Relaxed surfaces of HgAg2GeTe4 (I-42m)

Miller indices refer to the conventional cell with roughly a = 6.5 Å, c = 12.4 Å. A slab's termination, or an adsorbate's site, needn't be the most stable one. Unless it was free, the lattice is the bulk crystal's, which may come from another functional.

A (001) slab (4 Ag, 2 Ge, 2 Hg and 8 Te atoms), relaxed in r2SCAN+rVV10:
16
Lattice="6.3354 0 0 0 6.3354 0 0 0 27.016" pbc="T T F"
Ag 0 3.168 8.534
Te 1.981 1.492 8.744
Te 4.354 4.843 8.744
Hg 0 0 10.255
Ge 3.168 3.168 10.389
Te 4.759 1.774 11.94
Te 1.577 4.561 11.94
Ag 3.168 0 13.227
Ag 0 3.168 13.789
Te 1.591 1.393 15.076
Te 4.744 4.942 15.076
Ge 0 0 16.627
Hg 3.168 3.168 16.761
Te 5.149 1.676 18.272
Te 1.186 4.66 18.272
Ag 3.168 0 18.482

A (001) slab (4 Ag, 2 Ge, 2 Hg and 8 Te atoms), relaxed in r2SCAN+rVV10 with the first 8 atoms held:
16
Lattice="6.3354 0 0 0 6.3354 0 0 0 25.44" pbc="T T F"
Ag 3.168 0 10.354
Ag 0 3.168 10.354
Te 1.478 1.478 11.932
Te 4.857 4.857 11.932
Ge 0 0 13.508
Hg 3.168 3.168 13.508
Te 4.857 1.478 15.084
Te 1.478 4.857 15.084
Ge 3.168 3.168 6.782
Hg 0 0 8.21
Te 4.394 1.941 8.748
Te 1.941 4.394 8.748
Ag 3.168 0 16.739
Ag 0 3.168 16.739
Te 2.193 2.193 18.109
Te 4.142 4.142 18.109

A (102) slab (10 Ag, 5 Ge, 5 Hg and 20 Te atoms), relaxed in r2SCAN+rVV10:
40
Lattice="6.3354 0 0 0 17.8805 0 0 0 23.4909" pbc="T T F"
Te 1.568 2.29 6.628
Te 1.38 11.045 6.971
Te 1.66 6.919 7.263
Te 1.77 15.636 7.344
Hg 0.316 0.215 7.846
Ag 0.641 4.469 7.893
Ge 0.413 8.984 8.027
Ag 0.429 13.37 8.005
Ag 2.669 2.35 9.104
Ag 2.732 11.245 9.362
Te 4.398 0.066 9.541
Te 4.708 9.112 9.532
Te 4.496 13.412 9.487
Ge 3.127 15.652 9.526
Te 4.815 4.239 9.556
Hg 3.253 6.549 9.673
Ag 6.184 0.09 11.615
Te 1.443 2.327 11.617
Te 1.545 15.756 11.644
Ge 6.241 4.451 11.745
Hg 6.261 13.391 11.745
Te 1.545 11.026 11.847
Te 1.443 6.575 11.874
Ag 6.184 8.812 11.876
Hg 3.253 2.353 13.818
Te 4.815 4.663 13.935
Te 4.398 8.836 13.95
Ge 3.127 11.13 13.965
Te 4.496 13.37 14.004
Te 4.708 17.67 13.959
Ag 2.732 15.537 14.129
Ag 2.669 6.552 14.387
Ag 0.429 13.412 15.486
Ge 0.413 17.798 15.464
Ag 0.641 4.433 15.598
Hg 0.316 8.686 15.645
Te 1.77 11.146 16.147
Te 1.66 1.982 16.228
Te 1.38 15.737 16.52
Te 1.568 6.611 16.863

A (105) slab (10 Ag, 5 Ge, 5 Hg and 20 Te atoms), relaxed in r2SCAN+rVV10 with the first 17 atoms held:
40
Lattice="6.3354 0 0 -3.1677 17.0484 0 0 0 27.624" pbc="T T F"
Te -1.69 11.54 11.557
Ag 0 6.444 11.888
Te 4.857 1.544 12.141
Ge 3.168 13.497 12.474
Te 1.69 8.401 12.807
Ag 3.168 3.501 13.06
Te -1.69 15.453 13.392
Hg 0 10.554 13.646
Te 4.646 5.655 13.901
Ag 0 0.558 14.232
Te 1.69 12.707 14.485
Ge 3.168 7.611 14.818
Te 1.69 2.515 15.151
Ag 0 14.664 15.404
Te -1.69 9.567 15.736
Hg 0 4.668 15.99
Te 1.478 16.817 16.245
Te 5.354 3.278 8.052
Ag 3.324 1.7 8.391
Te 1.401 0.149 9.191
Te -1.132 7.441 9.505
Hg 3.766 5.161 9.669
Ge 0.127 2.23 10.154
Te 2.167 14.584 10.309
Ag 0.083 13.096 10.52
Te 1.514 4.271 11.073
Ag 3.783 8.888 11.183
Hg 0.043 16.374 11.267
Ag 2.942 11.518 16.703
Te 1.889 6.701 16.894
Ge 3.206 1.763 17.153
Ag 0.537 9.02 17.16
Te -1.597 13.608 17.398
Te 4.426 3.891 18.052
Hg 3.315 16.06 18.316
Ge 0.479 13.148 18.787
Ag 0.06 2.41 18.894
Te 1.461 10.838 18.921
Te 2.071 0.804 19.321
Te 1.572 14.83 20.242
